Relaxed structures: Pm-3m YB6(110) on Pm-3m KMgF3(110)

1 cell of YB6(110) on 1 of KMgF3(110), with [001] along [001]; the film is strained by −3.3% and −3.3% in the plane and +2.5% along its normal. The learned potential PET-MAD placed the film on the substrate, for up to three pairs of terminations. DFT then relaxed up to 6 Å on each side of the interface, with the rest of the substrate held and the rest of the film rigid, and the same atoms of each slab alone.

The interface (24 B, 21 F, 7 K, 7 Mg and 4 Y atoms), relaxed in r2SCAN+rVV10:
63
Lattice="3.95 0 0 0 5.5861 0 0 0 44.8" pbc="T T F"
F 1.975 4.186 6.511
K 0.001 5.454 7.513
F 0 2.564 7.695
Mg 1.976 2.843 7.805
F 1.974 1.271 8.988
F 1.973 4.09 9.252
F 0.001 0.011 10.533
Mg 1.976 5.579 10.52
K 0 2.759 10.562
F 1.975 1.397 11.938
F 1.975 4.19 11.938
K 0 0 13.334
F 0 2.793 13.334
Mg 1.975 2.793 13.334
F 1.975 1.397 14.731
F 1.975 4.19 14.731
F 0 0 16.127
Mg 1.975 0 16.127
K 0 2.793 16.127
F 1.975 1.397 17.524
F 1.975 4.19 17.524
K 0 0 18.92
F 0 2.793 18.92
Mg 1.975 2.793 18.92
F 1.976 4.211 20.293
F 1.977 1.415 20.365
F 0.003 0 21.74
K 0.003 2.77 21.713
Mg 1.978 5.56 21.738
F 1.979 4.071 23.024
F 1.98 1.266 23.264
F 0.006 2.694 24.486
Mg 1.981 2.785 24.503
K 0.008 5.573 24.605
F 1.984 4.311 25.665
B 1.229 1.531 27.54
B 2.763 1.531 27.541
Y 1.996 4.299 27.845
B 0.021 0.61 28.224
B 0.021 2.418 28.253
B 0.022 3.414 29.586
B 0.022 5.202 29.568
Y 1.997 1.515 30.107
B 1.204 4.315 30.447
B 2.791 4.316 30.448
B 0.023 5.175 31.343
B 0.023 3.466 31.352
B 0.025 0.663 32.568
B 0.025 2.389 32.573
B 1.213 1.523 33.448
B 2.788 1.523 33.449
Y 2.003 4.326 33.669
B 0.026 0.664 34.323
B 0.026 2.378 34.322
B 0.025 3.458 35.522
B 0.024 5.168 35.521
B 1.207 4.314 36.392
B 2.79 4.314 36.393
Y 1.993 1.53 36.602
B 0.022 3.48 37.316
B 0.025 5.153 37.312
B 0.026 0.793 38.295
B 0.019 2.255 38.299

The strained slab of Pm-3m YB6(110) alone (24 B and 4 Y atoms), relaxed in r2SCAN+rVV10:
28
Lattice="3.95 0 0 0 5.5861 0 0 0 24" pbc="T T F"
B 1.239 1.462 6.605
B 2.786 1.462 6.604
Y 2.013 4.255 6.943
B 0.037 0.553 7.289
B 0.037 2.371 7.29
B 0.038 3.357 8.622
B 0.038 5.154 8.622
Y 2.013 1.462 9.284
B 1.222 4.255 9.484
B 2.805 4.255 9.485
B 0.04 3.402 10.383
B 0.04 5.109 10.383
B 0.043 0.599 11.599
B 0.043 2.326 11.599
B 1.231 1.463 12.474
B 2.807 1.462 12.475
Y 2.021 4.266 12.695
B 0.044 0.603 13.35
B 0.044 2.318 13.349
B 0.043 3.397 14.548
B 0.042 5.108 14.547
B 1.226 4.254 15.419
B 2.809 4.254 15.42
Y 2.012 1.47 15.629
B 0.04 3.42 16.342
B 0.043 5.093 16.338
B 0.044 0.733 17.321
B 0.037 2.194 17.326

The interface (24 B, 21 F, 7 K, 7 Mg and 4 Y atoms), relaxed in r2SCAN+rVV10:
63
Lattice="3.95 0 0 0 5.5861 0 0 0 44.8" pbc="T T F"
F 1.975 4.186 6.779
K 0.001 5.454 7.78
F 0 2.564 7.963
Mg 1.976 2.843 8.073
F 1.974 1.271 9.255
F 1.973 4.09 9.52
F 0.001 0.011 10.801
K 0 2.759 10.829
Mg 1.976 5.579 10.788
F 1.975 1.397 12.205
F 1.975 4.19 12.205
K 0 0 13.601
F 0 2.793 13.601
Mg 1.975 2.793 13.601
F 1.975 1.397 14.998
F 1.975 4.19 14.998
F 0 0 16.395
Mg 1.975 0 16.395
K 0 2.793 16.395
F 1.975 1.397 17.791
F 1.975 4.19 17.791
K 0 0 19.188
F 0 2.793 19.188
Mg 1.975 2.793 19.188
F 1.975 1.424 20.632
F 1.975 4.218 20.553
F 0 0.016 21.996
K 0 2.791 21.956
Mg 1.975 5.568 22.002
F 1.975 4.09 23.281
F 1.975 1.25 23.537
F 0 2.765 24.67
Mg 1.975 2.787 24.718
K 0.001 0.087 24.998
F 1.976 4.344 25.921
B 1.976 3.602 27.229
B 1.975 2.057 27.349
B 1.976 0.858 28.408
B 1.976 4.678 28.461
Y 0 2.727 29.05
B 0.789 5.562 29.313
B 3.163 5.562 29.312
B 1.976 0.811 30.212
B 1.976 4.684 30.199
B 1.978 1.888 31.434
B 1.978 3.611 31.422
Y 0.003 5.553 32.244
B 0.792 2.757 32.301
B 3.164 2.757 32.301
B 1.978 1.898 33.181
B 1.978 3.617 33.177
B 1.976 0.831 34.388
B 1.976 4.68 34.386
B 0.79 5.548 35.242
B 3.16 5.548 35.242
Y 0.012 2.754 35.421
B 1.975 0.847 36.139
B 1.974 4.66 36.137
B 1.973 1.849 37.438
B 1.973 3.656 37.436
Y 3.945 5.554 37.755
B 0.761 2.75 38.105
B 3.183 2.752 38.104

The strained slab of Pm-3m YB6(110) alone (24 B and 4 Y atoms), relaxed in r2SCAN+rVV10:
28
Lattice="3.95 0 0 0 5.5861 0 0 0 24" pbc="T T F"
B 1.976 2.002 6.614
B 1.976 3.477 6.613
B 1.977 0.8 7.632
B 1.977 4.679 7.631
Y 0.001 2.74 8.267
B 0.79 5.532 8.539
B 3.164 5.532 8.538
B 1.978 0.806 9.415
B 1.978 4.671 9.413
B 1.98 1.878 10.644
B 1.98 3.599 10.642
B 0.794 2.739 11.519
B 3.166 2.739 11.519
Y 0.005 5.533 11.462
B 1.98 1.881 12.398
B 1.98 3.6 12.394
B 1.978 0.814 13.605
B 1.979 4.663 13.604
B 0.792 5.531 14.459
B 3.163 5.531 14.459
Y 0.014 2.736 14.638
B 1.978 0.829 15.356
B 1.976 4.643 15.354
B 1.975 1.832 16.655
B 1.975 3.639 16.653
Y 3.947 5.537 16.972
B 0.763 2.733 17.322
B 3.185 2.735 17.321
